Relaxed surfaces of Ti6N5 (C2/m)

Miller indices refer to the conventional cell with roughly a = 5.2 Å, b = 9.0 Å, c = 5.2 Å, beta = 109.6°. A slab's termination, or an adsorbate's site, needn't be the most stable one. Unless it was free, the lattice is the bulk crystal's, which may come from another functional.

A (131) slab (20 N and 24 Ti atoms), relaxed in r2SCAN:
44
Lattice="6.6833 0 0 2.6828 8.0333 0 0 0 21.1905" pbc="T T F"
N 5.344 2.706 7.336
N 6.665 6.683 7.35
N 2.704 8.003 7.341
N 2.688 1.337 7.392
N 1.38 4.034 7.373
Ti 4.715 0.677 7.489
Ti 7.289 1.98 7.541
Ti 3.323 3.205 7.541
Ti 6.13 4.635 7.508
Ti 8.583 6.128 7.533
Ti 4.772 7.488 7.55
N 0.674 2.018 9.543
N 3.349 3.346 9.526
Ti 1.373 4.025 9.471
N 6.029 4.678 9.52
N 8.692 6.025 9.53
N 4.681 7.366 9.532
Ti 2.712 8.013 9.542
Ti 2.638 1.367 9.595
Ti 5.368 2.745 9.559
Ti 3.993 5.345 9.624
Ti 6.672 6.622 9.57
Ti 0.651 1.942 11.631
N 5.346 2.669 11.648
Ti 3.381 3.32 11.596
Ti 5.991 4.706 11.648
Ti 8.714 6.097 11.62
Ti 4.709 7.375 11.566
N 6.674 0.009 11.67
Ti 4.646 0.661 11.719
N 2.671 1.341 11.665
N 4.021 5.354 11.659
N 6.694 6.695 11.661
Ti 2.696 1.481 13.65
Ti 5.413 2.707 13.649
Ti 3.93 5.232 13.641
Ti 6.573 0.052 13.683
Ti 7.987 4.01 13.701
Ti 6.803 6.592 13.658
N 4.639 0.653 13.818
N 3.331 3.35 13.799
N 5.998 4.717 13.85
N 2.038 6.037 13.841
N 0.675 1.98 13.854

A (131) slab with H added as an adsorbate (1 H, 20 N and 24 Ti atoms), relaxed in r2SCAN with the first 22 atoms held:
45
Lattice="6.6833 0 0 2.6828 8.0333 0 0 0 21.1905" pbc="T T F"
N 2.688 1.337 6.142
N 5.344 2.706 6.086
N 1.38 4.034 6.123
N 6.665 6.683 6.1
N 2.704 8.003 6.091
Ti 4.715 0.677 6.239
Ti 7.289 1.98 6.291
Ti 3.323 3.205 6.291
Ti 6.13 4.635 6.258
Ti 8.583 6.128 6.283
Ti 4.772 7.488 6.3
Ti 1.373 4.025 8.221
Ti 2.638 1.367 8.345
N 0.674 2.018 8.293
Ti 5.368 2.745 8.309
N 3.349 3.346 8.276
N 6.029 4.678 8.27
N 8.692 6.025 8.28
Ti 6.672 6.622 8.32
N 4.681 7.366 8.282
Ti 2.712 8.013 8.292
Ti 3.993 5.345 8.374
Ti 3.381 3.322 10.347
Ti 4.709 7.376 10.307
N 6.671 0.011 10.418
N 2.672 1.342 10.414
Ti 0.651 1.946 10.381
N 5.347 2.67 10.401
Ti 5.988 4.706 10.4
N 4.021 5.356 10.407
Ti 8.712 6.098 10.368
N 6.694 6.696 10.408
Ti 4.646 0.665 10.473
Ti 6.567 0.05 12.431
Ti 2.691 1.494 12.398
Ti 5.411 2.707 12.4
Ti 3.928 5.229 12.389
Ti 6.809 6.597 12.405
H 4.676 7.359 12.447
Ti 7.991 4.015 12.459
N 4.637 0.656 12.568
N 0.675 1.988 12.606
N 3.33 3.352 12.564
N 6 4.715 12.6
N 2.037 6.032 12.595

A (131) slab with Cl added as an adsorbate (1 Cl, 20 N and 24 Ti atoms), relaxed in r2SCAN with the first 22 atoms held:
45
Lattice="6.6833 0 0 2.6828 8.0333 0 0 0 21.1905" pbc="T T F"
N 2.688 1.337 6.142
N 5.344 2.706 6.086
N 1.38 4.034 6.123
N 6.665 6.683 6.1
N 2.704 8.003 6.091
Ti 4.715 0.677 6.239
Ti 7.289 1.98 6.291
Ti 3.323 3.205 6.291
Ti 6.13 4.635 6.258
Ti 8.583 6.128 6.283
Ti 4.772 7.488 6.3
Ti 1.373 4.025 8.221
Ti 2.638 1.367 8.345
N 0.674 2.018 8.293
Ti 5.368 2.745 8.309
N 3.349 3.346 8.276
N 6.029 4.678 8.27
N 8.692 6.025 8.28
Ti 6.672 6.622 8.32
N 4.681 7.366 8.282
Ti 2.712 8.013 8.292
Ti 3.993 5.345 8.374
Ti 3.389 3.314 10.341
Ti 4.713 7.378 10.301
N 6.675 0.007 10.43
N 2.672 1.341 10.422
Ti 0.649 1.933 10.389
N 5.349 2.669 10.396
Ti 5.977 4.713 10.402
N 4.014 5.356 10.413
Ti 8.713 6.108 10.373
N 6.695 6.694 10.417
Ti 4.643 0.661 10.476
Ti 2.687 1.478 12.422
Ti 5.419 2.705 12.394
Ti 7.979 4.015 12.439
Ti 3.934 5.244 12.411
Ti 6.785 6.609 12.431
Ti 6.594 0.043 12.468
N 3.326 3.354 12.538
N 4.671 0.661 12.561
N 0.673 2.007 12.587
N 5.998 4.701 12.584
N 8.684 6.023 12.57
Cl 4.637 7.37 14.055

A (131) slab (20 N and 24 Ti atoms), relaxed in HSE06+D4 with the first 22 atoms held:
44
Lattice="6.6833 0 0 2.6828 8.0333 0 0 0 21.1905" pbc="T T F"
N 2.688 1.337 6.142
N 5.344 2.706 6.086
N 1.38 4.034 6.123
N 6.665 6.683 6.1
N 2.704 8.003 6.091
Ti 4.715 0.677 6.239
Ti 7.289 1.98 6.291
Ti 3.323 3.205 6.291
Ti 6.13 4.635 6.258
Ti 8.583 6.128 6.283
Ti 4.772 7.488 6.3
Ti 1.373 4.025 8.221
Ti 2.638 1.367 8.345
N 0.674 2.018 8.293
Ti 5.368 2.745 8.309
N 3.349 3.346 8.276
N 6.029 4.678 8.27
N 8.692 6.025 8.28
Ti 6.672 6.622 8.32
N 4.681 7.366 8.282
Ti 2.712 8.013 8.292
Ti 3.993 5.345 8.374
Ti 0.655 1.917 10.347
Ti 3.387 3.311 10.302
Ti 8.717 6.116 10.324
Ti 4.705 7.373 10.283
N 6.67 0.008 10.377
Ti 4.643 0.66 10.422
N 2.677 1.333 10.37
N 5.349 2.663 10.355
Ti 5.979 4.71 10.351
N 4.02 5.352 10.369
N 6.691 6.699 10.362
Ti 2.709 1.49 12.33
Ti 5.424 2.717 12.328
Ti 7.987 3.998 12.332
Ti 3.914 5.216 12.324
Ti 6.809 6.566 12.336
Ti 6.554 0.063 12.365
N 4.641 0.651 12.507
N 0.674 1.975 12.531
N 3.332 3.346 12.476
N 5.999 4.715 12.527
N 2.032 6.032 12.512

A (131) slab with H added as an adsorbate (1 H, 20 N and 24 Ti atoms), relaxed in HSE06+D4 with the first 22 atoms held:
45
Lattice="6.6833 0 0 2.6828 8.0333 0 0 0 21.1905" pbc="T T F"
N 2.688 1.337 6.142
N 5.344 2.706 6.086
N 1.38 4.034 6.123
N 6.665 6.683 6.1
N 2.704 8.003 6.091
Ti 4.715 0.677 6.239
Ti 7.289 1.98 6.291
Ti 3.323 3.205 6.291
Ti 6.13 4.635 6.258
Ti 8.583 6.128 6.283
Ti 4.772 7.488 6.3
Ti 1.373 4.025 8.221
Ti 2.638 1.367 8.345
N 0.674 2.018 8.293
Ti 5.368 2.745 8.309
N 3.349 3.346 8.276
N 6.029 4.678 8.27
N 8.692 6.025 8.28
Ti 6.672 6.622 8.32
N 4.681 7.366 8.282
Ti 2.712 8.013 8.292
Ti 3.993 5.345 8.374
Ti 0.65 1.916 10.345
Ti 3.39 3.314 10.304
Ti 8.724 6.119 10.325
Ti 4.71 7.378 10.251
N 6.67 0.008 10.379
Ti 4.639 0.661 10.429
N 2.674 1.337 10.375
N 5.349 2.662 10.357
Ti 5.969 4.713 10.351
N 4.017 5.36 10.37
N 6.692 6.696 10.368
Ti 2.701 1.511 12.333
Ti 5.419 2.717 12.328
Ti 7.982 4.005 12.329
Ti 3.909 5.207 12.329
Ti 6.817 6.568 12.34
Ti 6.535 0.065 12.372
N 4.638 0.659 12.511
N 0.667 1.988 12.528
N 3.327 3.349 12.486
N 6 4.706 12.525
N 2.024 6.025 12.514
H 4.68 7.356 12.577

A (131) slab with Cl added as an adsorbate (1 Cl, 20 N and 24 Ti atoms), relaxed in HSE06+D4 with the first 22 atoms held:
45
Lattice="6.6833 0 0 2.6828 8.0333 0 0 0 21.1905" pbc="T T F"
N 2.688 1.337 6.142
N 5.344 2.706 6.086
N 1.38 4.034 6.123
N 6.665 6.683 6.1
N 2.704 8.003 6.091
Ti 4.715 0.677 6.239
Ti 7.289 1.98 6.291
Ti 3.323 3.205 6.291
Ti 6.13 4.635 6.258
Ti 8.583 6.128 6.283
Ti 4.772 7.488 6.3
Ti 1.373 4.025 8.221
Ti 2.638 1.367 8.345
N 0.674 2.018 8.293
Ti 5.368 2.745 8.309
N 3.349 3.346 8.276
N 6.029 4.678 8.27
N 8.692 6.025 8.28
Ti 6.672 6.622 8.32
N 4.681 7.366 8.282
Ti 2.712 8.013 8.292
Ti 3.993 5.345 8.374
Ti 3.396 3.302 10.294
Ti 8.723 6.126 10.325
Ti 4.711 7.38 10.263
N 6.67 0.006 10.381
Ti 4.637 0.658 10.429
N 2.677 1.337 10.375
Ti 0.649 1.907 10.351
N 5.35 2.66 10.352
Ti 5.964 4.716 10.352
N 4.013 5.356 10.37
N 6.694 6.695 10.365
Ti 2.691 1.488 12.346
Ti 5.432 2.714 12.322
Ti 7.979 4.006 12.312
Ti 3.922 5.232 12.341
Ti 6.574 0.049 12.391
Ti 6.787 6.581 12.352
N 4.671 0.656 12.497
N 0.671 1.997 12.518
N 3.323 3.351 12.459
N 6 4.695 12.51
N 8.676 6.017 12.491
Cl 4.624 7.331 13.963
